Relaxed structures from a DFT study of a free-standing (-201) film of 6 cation layers cut from β (C2/m) Ga2O3; indexed on a 12.2 × 3.0 × 5.8 Å cell, 2×1 cell, with 2 H2O taken up on each face per 45 Å² cell

They can include metastable forms, forms that only their symmetry keeps from distorting, and reference structures, such as a clean host or a free molecule. Many lattices were held, and may come from another functional. Learned potentials proposed many of the starting structures, and made any amorphous part.

A film (24 Ga, 8 H and 40 O atoms), relaxed in r2SCAN+rVV10:
72
Lattice="6.0842 0 0 1.521 7.3714 0 0 0 31.6" pbc="T T F"
H 3.857 4.685 7.013
H 6.899 4.685 7.012
O 1.686 4.763 7.428
O 4.728 4.763 7.428
H 3.042 0.869 9.161
H 6.084 0.869 9.161
Ga 1.52 4.944 9.207
Ga 4.562 4.944 9.207
O 3.042 5.862 9.778
O 6.084 5.862 9.778
O 3.04 0.849 10.125
O 6.083 0.849 10.125
O 1.516 3.313 10.119
O 4.558 3.313 10.119
Ga 3.038 2.646 11.084
Ga 6.08 2.646 11.083
Ga 3.04 7.219 11.134
Ga 6.082 7.219 11.134
O 1.52 1.613 12.106
O 4.562 1.613 12.106
O 1.519 6.592 12.147
O 4.561 6.592 12.147
O 3.039 4.083 12.371
O 6.082 4.083 12.371
Ga 1.518 4.935 12.941
Ga 4.561 4.935 12.941
Ga 1.521 1.473 13.972
Ga 4.563 1.473 13.972
O 3.042 2.331 14.565
O 6.084 2.331 14.565
O 1.522 4.778 14.797
O 4.564 4.778 14.797
O 3.043 7.177 14.751
O 6.085 7.177 14.751
Ga 3.044 3.812 15.817
Ga 6.086 3.812 15.817
Ga 1.522 6.532 15.784
Ga 4.564 6.532 15.784
O 3.044 5.567 16.805
O 6.086 5.567 16.805
O 1.523 3.167 16.85
O 4.565 3.167 16.85
O 3.045 0.641 17.037
O 6.087 0.641 17.037
Ga 1.524 1.499 17.63
Ga 4.566 1.499 17.63
Ga 3.047 5.414 18.661
Ga 6.089 5.414 18.661
O 1.526 6.265 19.231
O 4.568 6.265 19.231
O 1.525 1.363 19.496
O 4.567 1.363 19.496
O 3.045 3.756 19.455
O 6.088 3.756 19.455
Ga 3.049 0.331 20.519
Ga 6.091 0.331 20.519
Ga 1.524 3.13 20.468
Ga 4.566 3.13 20.467
O 3.046 2.128 21.477
O 6.089 2.128 21.477
O 3.049 7.036 21.484
O 6.091 7.036 21.484
O 1.526 4.486 21.824
O 4.568 4.486 21.824
H 3.047 2.108 22.441
H 6.089 2.108 22.441
Ga 3.048 5.405 22.394
Ga 6.09 5.405 22.394
O 2.886 5.584 24.174
O 5.928 5.584 24.174
H 3.758 5.663 24.587
H 6.8 5.663 24.588

A film (24 Ga, 8 H and 40 O atoms), relaxed in r2SCAN+rVV10:
72
Lattice="6.0842 0 0 1.521 7.3714 0 0 0 31.2" pbc="T T F"
H 3.042 3.644 7.001
H 6.084 3.647 6.998
O 3.042 4.488 7.46
O 6.084 4.489 7.46
Ga 1.521 4.898 8.733
Ga 4.563 4.898 8.733
H 3.043 0.842 8.793
H 6.085 0.842 8.793
O 3.042 5.93 9.366
O 6.084 5.93 9.367
O 1.521 3.308 9.705
O 4.563 3.308 9.705
O 3.042 0.874 9.753
O 6.084 0.874 9.753
Ga 3.042 2.662 10.695
Ga 6.084 2.662 10.695
Ga 3.042 7.223 10.754
Ga 6.084 7.223 10.755
O 1.522 1.636 11.717
O 4.564 1.636 11.717
O 1.521 6.617 11.781
O 4.563 6.617 11.781
O 3.043 4.108 11.965
O 6.085 4.108 11.965
Ga 1.522 4.952 12.551
Ga 4.564 4.952 12.551
Ga 1.523 1.491 13.581
Ga 4.565 1.491 13.581
O 3.044 2.353 14.171
O 6.086 2.353 14.171
O 1.524 4.795 14.407
O 4.566 4.795 14.407
O 3.044 7.199 14.369
O 6.086 7.199 14.369
Ga 3.046 3.83 15.428
Ga 6.088 3.83 15.428
Ga 1.523 6.551 15.398
Ga 4.565 6.551 15.398
O 3.046 5.583 16.417
O 6.088 5.583 16.417
O 1.525 3.184 16.461
O 4.567 3.184 16.461
O 3.046 0.66 16.652
O 6.088 0.66 16.652
Ga 1.525 1.518 17.244
Ga 4.567 1.518 17.244
Ga 3.049 5.428 18.274
Ga 6.091 5.428 18.274
O 1.528 6.279 18.844
O 4.57 6.279 18.844
O 1.527 1.379 19.11
O 4.569 1.379 19.11
O 3.048 3.771 19.071
O 6.09 3.771 19.071
Ga 3.049 0.345 20.132
Ga 6.091 0.345 20.132
Ga 1.527 3.144 20.084
Ga 4.569 3.144 20.084
O 3.048 2.142 21.093
O 6.09 2.142 21.093
O 3.05 7.049 21.095
O 6.092 7.049 21.095
O 1.526 4.5 21.441
O 4.568 4.5 21.441
Ga 3.048 5.42 22.01
Ga 6.09 5.42 22.01
H 3.048 2.121 22.057
H 6.09 2.121 22.057
O 2.885 5.607 23.789
O 5.927 5.607 23.789
H 3.757 5.686 24.202
H 6.799 5.686 24.202

A film (24 Ga, 8 H and 40 O atoms), relaxed in r2SCAN+rVV10:
72
Lattice="6.0842 0 0 1.521 7.3714 0 0 0 31.6" pbc="T T F"
H 3.857 4.7 7.005
H 6.898 4.701 7.005
O 1.685 4.781 7.42
O 4.727 4.78 7.42
H 3.041 0.889 9.152
H 6.083 0.889 9.152
Ga 1.519 4.963 9.199
Ga 4.561 4.963 9.199
O 3.041 5.882 9.769
O 6.083 5.882 9.769
O 3.041 0.868 10.116
O 6.083 0.868 10.116
O 1.516 3.332 10.112
O 4.558 3.332 10.112
Ga 3.038 2.666 11.076
Ga 6.08 2.666 11.076
Ga 3.042 7.239 11.125
Ga 6.084 7.239 11.125
O 1.52 1.632 12.097
O 4.562 1.632 12.097
O 1.52 6.612 12.137
O 4.563 6.612 12.137
O 3.039 4.103 12.363
O 6.081 4.103 12.363
Ga 1.518 4.954 12.932
Ga 4.56 4.955 12.932
Ga 1.52 1.492 13.963
Ga 4.562 1.492 13.963
O 6.083 2.35 14.556
O 3.042 2.35 14.555
O 3.042 7.196 14.742
O 6.084 7.196 14.743
O 1.521 4.798 14.788
O 4.563 4.798 14.788
Ga 3.044 3.832 15.806
Ga 6.086 3.832 15.806
Ga 1.522 6.551 15.777
Ga 4.564 6.551 15.777
O 1.523 3.186 16.838
O 4.565 3.186 16.839
O 3.043 5.585 16.796
O 6.086 5.585 16.797
O 3.044 0.66 17.029
O 6.086 0.659 17.03
Ga 1.523 1.521 17.621
Ga 4.565 1.52 17.62
Ga 3.043 5.425 18.652
Ga 6.087 5.424 18.652
O 1.523 6.272 19.231
O 4.565 6.272 19.225
O 3.043 3.767 19.437
O 6.088 3.765 19.44
O 1.525 1.377 19.484
O 4.564 1.377 19.483
Ga 3.044 0.347 20.492
Ga 6.086 0.348 20.5
Ga 1.524 3.159 20.465
Ga 4.566 3.158 20.461
O 3.044 2.13 21.454
O 6.086 2.124 21.456
O 3.047 7.065 21.478
O 6.083 7.065 21.478
O 4.564 4.454 21.848
O 1.523 4.453 21.863
H 3.048 2.142 22.414
H 6.083 2.092 22.417
Ga 3.045 5.498 22.471
Ga 6.082 5.497 22.471
O 1.521 6.086 23.714
O 4.564 5.894 23.765
H 4.564 6.776 24.15
H 1.521 5.703 24.595
